Relaxed structures from a DFT study of CHCC adsorbed on Si-terminated PtSi(011) (axes b < a < c)

They can include metastable forms and reference structures, such as a clean host or a free molecule. Learned potentials proposed many of the starting structures, and made any amorphous part.

A slab (C3HPt48Si48), relaxed in rev-vdW-DF2 with the first 48 atoms held:
100
Lattice="13.2958 0 0 -5.9615 11.8844 0 0 0 25" pbc="T T F"
Si 6.135 1.099 6
Si 12.101 1.52 6
Si 1.321 4.07 6
Si 7.286 4.491 6
Si -3.494 7.041 6
Si 2.472 7.462 6
Si 4.988 10.012 6
Si -2.342 10.433 6
Pt 3.877 0.831 6.859
Pt 8.06 2.352 6.859
Pt -0.938 3.802 6.859
Pt 3.245 5.323 6.859
Pt 7.544 6.773 6.859
Pt -1.569 8.294 6.859
Pt 2.729 9.744 6.859
Pt 6.912 11.265 6.859
Pt 10.164 0.376 7.21
Pt 1.167 1.826 7.21
Pt 5.35 3.347 7.21
Pt 9.648 4.797 7.21
Pt 0.535 6.318 7.21
Pt 4.834 7.768 7.21
Pt -4.279 9.289 7.21
Pt 0.019 10.739 7.21
Si 7.906 0.108 8.069
Si 10.422 2.658 8.069
Si 3.091 3.079 8.069
Si 5.607 5.629 8.069
Si -1.723 6.051 8.069
Si 0.793 8.601 8.069
Si 6.758 9.022 8.069
Si -4.021 11.572 8.069
Si 4.608 0.151 9.099
Si 7.124 2.701 9.099
Si -0.206 3.122 9.099
Si 2.31 5.672 9.099
Si 8.275 6.093 9.099
Si -2.505 8.643 9.099
Si 3.461 9.065 9.099
Si 5.977 11.615 9.099
Pt 0.567 0.984 9.958
Pt 4.866 2.433 9.958
Pt 9.049 3.955 9.958
Pt 0.051 5.405 9.958
Pt 4.234 6.926 9.958
Pt 8.533 8.376 9.958
Pt -0.58 9.897 9.958
Pt 3.719 11.347 9.958
Pt -2.686 6.43 10.24
Pt 6.955 0.474 10.272
Pt 11.168 1.951 10.251
Pt 2.141 3.441 10.258
Pt 6.358 4.936 10.262
Pt 1.543 7.905 10.283
Pt 5.804 9.387 10.265
Pt -3.27 10.88 10.264
Si -1.951 4.27 11.032
Si 2.847 1.298 11.112
Si 8.942 1.635 11.132
Si 4.127 4.609 11.124
Si 6.508 7.242 11.119
Si -0.692 7.589 11.122
Si 1.699 10.214 11.126
Si 7.795 10.551 11.122
Si -0.448 1.203 12.274
Si 5.531 1.648 12.289
Si 8.018 4.189 12.303
Si 0.729 4.619 12.287
Si 3.217 7.168 12.297
Si 9.208 7.573 12.275
Si -1.574 10.146 12.289
Si 4.371 10.559 12.301
Pt 10.034 5.355 12.92
Pt 1.535 2.422 13.026
Pt 5.209 8.371 13.039
Pt -3.904 9.879 13.041
Pt 10.511 0.98 13.086
Pt -1.225 3.398 13.078
Pt 5.709 3.95 13.064
Pt 0.882 6.893 13.118
Pt 0.4 11.358 13.051
Pt 3.57 0.42 13.192
Pt 7.847 1.917 13.236
Pt 3.02 4.875 13.208
Pt 7.245 6.369 13.197
Pt -1.784 7.854 13.214
Pt 2.417 9.328 13.208
Pt 6.683 10.812 13.204
Si 1.292 0.165 14.153
Si 3.786 2.706 14.163
Si 9.819 3.147 14.167
Si -1.053 5.702 14.161
Si 4.962 6.125 14.166
Si 7.486 8.656 14.155
Si 0.141 9.1 14.159
Si 2.662 11.625 14.176
C -1.341 5.181 15.843
C 10.006 3.481 15.983
C 11.014 4.375 16.122
H 9.415 3.029 16.779

A slab (C3HPt48Si48), relaxed in rev-vdW-DF2 with the first 48 atoms held:
100
Lattice="13.2958 0 0 -5.9615 11.8844 0 0 0 25" pbc="T T F"
Si 6.135 1.099 6
Si 12.101 1.52 6
Si 1.321 4.07 6
Si 7.286 4.491 6
Si -3.494 7.041 6
Si 2.472 7.462 6
Si 4.988 10.012 6
Si -2.342 10.433 6
Pt 3.877 0.831 6.859
Pt 8.06 2.352 6.859
Pt -0.938 3.802 6.859
Pt 3.245 5.323 6.859
Pt 7.544 6.773 6.859
Pt -1.569 8.294 6.859
Pt 2.729 9.744 6.859
Pt 6.912 11.265 6.859
Pt 10.164 0.376 7.21
Pt 1.167 1.826 7.21
Pt 5.35 3.347 7.21
Pt 9.648 4.797 7.21
Pt 0.535 6.318 7.21
Pt 4.834 7.768 7.21
Pt -4.279 9.289 7.21
Pt 0.019 10.739 7.21
Si 7.906 0.108 8.069
Si 10.422 2.658 8.069
Si 3.091 3.079 8.069
Si 5.607 5.629 8.069
Si -1.723 6.051 8.069
Si 0.793 8.601 8.069
Si 6.758 9.022 8.069
Si -4.021 11.572 8.069
Si 4.608 0.151 9.099
Si 7.124 2.701 9.099
Si -0.206 3.122 9.099
Si 2.31 5.672 9.099
Si 8.275 6.093 9.099
Si -2.505 8.643 9.099
Si 3.461 9.065 9.099
Si 5.977 11.615 9.099
Pt 0.567 0.984 9.958
Pt 4.866 2.433 9.958
Pt 9.049 3.955 9.958
Pt 0.051 5.405 9.958
Pt 4.234 6.926 9.958
Pt 8.533 8.376 9.958
Pt -0.58 9.897 9.958
Pt 3.719 11.347 9.958
Pt 6.944 0.486 10.296
Pt 11.174 1.972 10.254
Pt 2.147 3.441 10.267
Pt 6.365 4.941 10.259
Pt -2.679 6.417 10.258
Pt 1.544 7.903 10.251
Pt 5.817 9.364 10.261
Pt -3.27 10.887 10.291
Si 2.861 1.301 11.134
Si 8.932 1.665 11.126
Si -1.967 4.278 11.117
Si 4.141 4.602 11.126
Si -0.685 7.58 11.121
Si 1.669 10.214 11.094
Si 6.544 7.224 11.157
Si 7.796 10.55 11.155
Si 4.372 10.552 12.169
Si -0.404 1.248 12.257
Si 5.609 1.613 12.309
Si 8.069 4.206 12.313
Si 0.744 4.6 12.292
Si 3.236 7.133 12.266
Si 9.212 7.602 12.289
Si -1.555 10.14 12.324
Pt 10.552 0.972 12.994
Pt 5.766 3.934 13.036
Pt 10.045 5.411 13.046
Pt 0.919 6.906 13.034
Pt 5.19 8.357 13.009
Pt 1.585 2.415 13.053
Pt 2.428 9.317 13.127
Pt -3.923 9.894 13.126
Pt 3.646 0.423 13.202
Pt -1.224 3.387 13.183
Pt 3.053 4.858 13.214
Pt -1.779 7.839 13.204
Pt 6.674 10.899 13.209
Pt 0.463 11.314 13.168
Pt 7.905 1.9 13.273
Pt 7.273 6.411 13.282
Si 1.351 0.184 14.147
Si 2.818 11.599 14.146
Si 3.863 2.717 14.205
Si 9.82 3.165 14.168
Si -0.979 5.678 14.176
Si 4.991 6.092 14.152
Si 0.16 9.057 14.165
Si 7.541 8.65 14.456
C 5.894 9.527 14.828
C 4.851 10.126 15.343
C 3.648 10.67 15.587
H 3.042 10.344 16.44

A slab (C3HPt48Si48), relaxed in rev-vdW-DF2 with the first 48 atoms held:
100
Lattice="13.2958 0 0 -5.9615 11.8844 0 0 0 25" pbc="T T F"
Si 6.135 1.099 6
Si 12.101 1.52 6
Si 1.321 4.07 6
Si 7.286 4.491 6
Si -3.494 7.041 6
Si 2.472 7.462 6
Si 4.988 10.012 6
Si -2.342 10.433 6
Pt 3.877 0.831 6.859
Pt 8.06 2.352 6.859
Pt -0.938 3.802 6.859
Pt 3.245 5.323 6.859
Pt 7.544 6.773 6.859
Pt -1.569 8.294 6.859
Pt 2.729 9.744 6.859
Pt 6.912 11.265 6.859
Pt 10.164 0.376 7.21
Pt 1.167 1.826 7.21
Pt 5.35 3.347 7.21
Pt 9.648 4.797 7.21
Pt 0.535 6.318 7.21
Pt 4.834 7.768 7.21
Pt -4.279 9.289 7.21
Pt 0.019 10.739 7.21
Si 7.906 0.108 8.069
Si 10.422 2.658 8.069
Si 3.091 3.079 8.069
Si 5.607 5.629 8.069
Si -1.723 6.051 8.069
Si 0.793 8.601 8.069
Si 6.758 9.022 8.069
Si -4.021 11.572 8.069
Si 4.608 0.151 9.099
Si 7.124 2.701 9.099
Si -0.206 3.122 9.099
Si 2.31 5.672 9.099
Si 8.275 6.093 9.099
Si -2.505 8.643 9.099
Si 3.461 9.065 9.099
Si 5.977 11.615 9.099
Pt 0.567 0.984 9.958
Pt 4.866 2.433 9.958
Pt 9.049 3.955 9.958
Pt 0.051 5.405 9.958
Pt 4.234 6.926 9.958
Pt 8.533 8.376 9.958
Pt -0.58 9.897 9.958
Pt 3.719 11.347 9.958
Pt 6.379 4.937 10.237
Pt 6.949 0.469 10.261
Pt 11.176 1.97 10.266
Pt 2.126 3.431 10.257
Pt -2.678 6.413 10.264
Pt 1.542 7.913 10.258
Pt 5.8 9.38 10.284
Pt -3.269 10.884 10.27
Si 4.121 4.626 11.029
Si 2.844 1.293 11.13
Si 8.942 1.637 11.119
Si -1.973 4.271 11.122
Si 6.523 7.239 11.119
Si -0.69 7.584 11.113
Si 1.696 10.213 11.125
Si 7.794 10.555 11.127
Si -0.433 1.211 12.299
Si 5.537 1.625 12.303
Si 8.032 4.201 12.278
Si 0.697 4.6 12.271
Si 3.224 7.181 12.29
Si 9.205 7.602 12.289
Si -1.581 10.145 12.292
Si 4.39 10.548 12.296
Pt 5.677 3.955 12.923
Pt 10.535 0.984 13.04
Pt 10.013 5.4 13.04
Pt 0.903 6.917 13.031
Pt 1.545 2.403 13.076
Pt 3.008 4.883 13.072
Pt 5.193 8.338 13.106
Pt -3.895 9.91 13.05
Pt 0.397 11.337 13.063
Pt 3.585 0.457 13.246
Pt 7.833 1.907 13.197
Pt -1.238 3.395 13.204
Pt 7.252 6.386 13.209
Pt -1.796 7.84 13.194
Pt 2.429 9.346 13.21
Pt 6.68 10.797 13.21
Si 1.288 0.167 14.169
Si 3.791 2.767 14.166
Si 9.771 3.148 14.158
Si -1.005 5.687 14.155
Si 4.993 6.071 14.152
Si 7.495 8.66 14.158
Si 0.146 9.062 14.163
Si 2.676 11.643 14.167
C 4.013 3.305 15.856
C 4.826 5.757 15.973
C 4.413 4.477 16.13
H 5.09 6.466 16.757
